Relaxed point defects in Cu2HgSnTeS3 (Cm)

Each is one defect in a periodic cell, named by the atoms that it adds and removes. Nearby atoms may have rearranged, and its site needn't be the most stable one. Unless it was free, the lattice is the bulk crystal's, which may come from another functional.

One interstitial O atom (Cu12Hg6OS18Sn6Te6), loosely relaxed in HSE06:
49
Lattice="-3.9764 -8.1271 5.6616 3.9764 -8.1271 -5.6616 8.2226 -4.0635 5.6567" pbc="T T T"
S 4.233 -12.185 -1.565
Te 3.956 -7.988 -1.213
Cu 4.131 -13.969 -0.13
Cu 4.144 -10.403 -0.115
Cu 8.142 -9.905 -0.011
Cu 3.894 -5.778 0.16
S 2.076 -14.132 1.032
S 2.078 -10.244 1.046
O 3.763 -4.057 1.033
S 6.089 -14.33 1.141
S 10.183 -10.264 1.111
S 6.108 -10.054 1.141
S 10.166 -14.132 1.224
S 1.838 -6.202 1.231
S 6.095 -6.236 1.154
S 1.824 -1.934 1.215
Sn 2.235 -4.071 2.437
Sn 1.993 -12.192 2.482
Sn 6.026 -16.248 2.624
Hg 6.128 -12.203 2.615
Sn 10.092 -12.152 2.649
Sn 6.034 -8.146 2.65
Hg 2.1 -16.106 2.704
Hg 2.125 -8.28 2.732
Hg -1.857 -4.097 2.755
S 0.127 -12.181 3.982
S 4.174 -16.244 4.197
S 8.193 -12.185 4.155
S 4.191 -8.135 4.236
Te 3.996 -12.178 4.328
Te 8.119 -16.258 4.352
Te -0.037 -8.262 4.438
Te 8.141 -8.126 4.376
Te 4.016 -4.085 4.497
Cu 8.237 -18.537 5.598
Cu 4.134 -14.428 5.63
Cu 8.243 -13.987 5.598
Cu 8.123 -10.409 5.625
Cu 8.104 -5.82 5.605
Cu 4.156 -9.947 5.674
Cu 4.187 -6.35 5.717
Cu -0.116 -10.478 5.804
S 6.178 -14.106 6.734
S 2.103 -10.024 6.794
S 6.155 -10.276 6.856
Hg 6.224 -16.236 8.213
Hg 2.039 -12.173 8.297
Sn 6.093 -12.238 8.296
S 4.199 -12.187 9.791

One interstitial O atom (Cu12Hg6OS18Sn6Te6, charge -1, atomic moments summing to 0.9 μB), loosely relaxed in HSE06:
49
Lattice="-3.9764 -8.1271 5.6616 3.9764 -8.1271 -5.6616 8.2226 -4.0635 5.6567" pbc="T T T"
Hg 6.046 -8.228 -2.971
S 4.086 -12.174 -1.712
Te 3.907 -8.262 -1.246
Cu 4.098 -5.865 -0.167
Cu 8.114 -9.945 -0.002
Cu 3.868 -10.491 0.144
Cu 3.968 -13.918 0.203
S 2.057 -5.996 1.018
S 2.077 -2.096 1.025
S 10.147 -14.096 1.067
O 3.843 -12.153 1.125
S 6.085 -9.997 1.125
S 6.052 -6.2 1.124
S 6.122 -14.377 1.159
S 1.798 -14.306 1.208
S 10.094 -10.267 1.179
S 1.777 -10.073 1.177
Sn 2.24 -12.194 2.407
Sn 1.962 -4.045 2.46
Sn 6.02 -16.276 2.643
Hg 5.957 -12.173 2.631
Sn 10.047 -12.223 2.625
Sn 6.013 -8.108 2.62
Hg -1.831 -12.204 2.749
Hg 2.048 -8.013 2.674
S 0.263 -12.181 4.092
S 8.14 -12.179 4.104
S 4.155 -16.272 4.202
S 4.15 -8.112 4.174
Te 8.109 -8.125 4.334
Te 3.969 -4.051 4.302
Te 8.122 -16.27 4.368
Te -0.063 -7.975 4.406
Te 3.972 -12.209 4.514
Cu 0.149 -10.352 5.489
Cu 8.088 -18.558 5.628
Cu 8.063 -13.947 5.575
Cu 8.218 -10.404 5.585
Cu 4.146 -9.89 5.641
Cu 4.139 -6.301 5.618
Cu 8.235 -5.853 5.592
Cu 4.135 -14.499 5.684
S 6.134 -14.156 6.843
S 6.184 -10.269 6.759
S 2.105 -10.046 6.786
Hg 6.219 -8.112 8.215
Hg 2.134 -12.189 8.255
Sn 6.114 -12.181 8.284
S 4.202 -12.188 9.788

One interstitial O atom (Cu12Hg6OS18Sn6Te6, charge -2), relaxed in HSE06:
49
Lattice="-3.9764 -8.1271 5.6616 3.9764 -8.1271 -5.6616 8.2226 -4.0635 5.6567" pbc="T T T"
S 3.991 -12.188 -1.54
Te 4.007 -8.115 -1.27
Cu 8.186 -9.966 -0.155
Cu 3.931 -13.941 -0.036
Cu 4.093 -10.415 -0.04
Cu 0.042 -9.877 0.033
Cu 0.052 -6.326 -0.007
Cu 4.124 -5.846 -0.008
Cu 0.02 -1.787 -0.002
Cu -0.015 -14.547 0.057
S 6.156 -10.091 1.063
S 6.186 -6.166 1.081
S 2.06 -5.965 1.119
S 1.984 -14.182 1.206
S 5.873 -14.182 1.176
S 10.237 -14.049 1.163
S 2.069 -10.269 1.159
S 10.132 -10.284 1.169
S 1.981 -2.115 1.184
Sn 6.394 -16.256 2.43
Sn 6.052 -8.13 2.503
Hg 2.113 -8.106 2.629
Sn 1.993 -12.212 2.656
Hg 6.124 -12.181 2.693
Sn 10.13 -12.189 2.661
Sn 1.948 -4.062 2.653
Hg 2.295 -16.28 2.785
S 4.216 -8.108 4.014
S 4.372 -16.259 4.132
S 0.071 -12.197 4.161
S 8.25 -12.189 4.199
Te 8.076 -8.125 4.347
Te 0.006 -8.138 4.4
Te 4.005 -4.218 4.44
Te 4.035 -12.027 4.453
Te 8.03 -16.28 4.639
Cu 4.24 -14.414 5.509
Cu -0.021 -10.431 5.657
Cu 4.21 -9.792 5.829
Cu 4.167 -6.427 5.845
S 6.203 -14.119 6.82
S 6.289 -10.345 6.836
S 1.928 -10.203 6.837
O 4.101 -8.119 6.989
Hg 6.23 -16.268 8.271
Sn 6.143 -12.216 8.324
Hg 2.12 -12.205 8.351
Hg 6.033 -8.128 8.376
S 4.254 -12.203 9.848
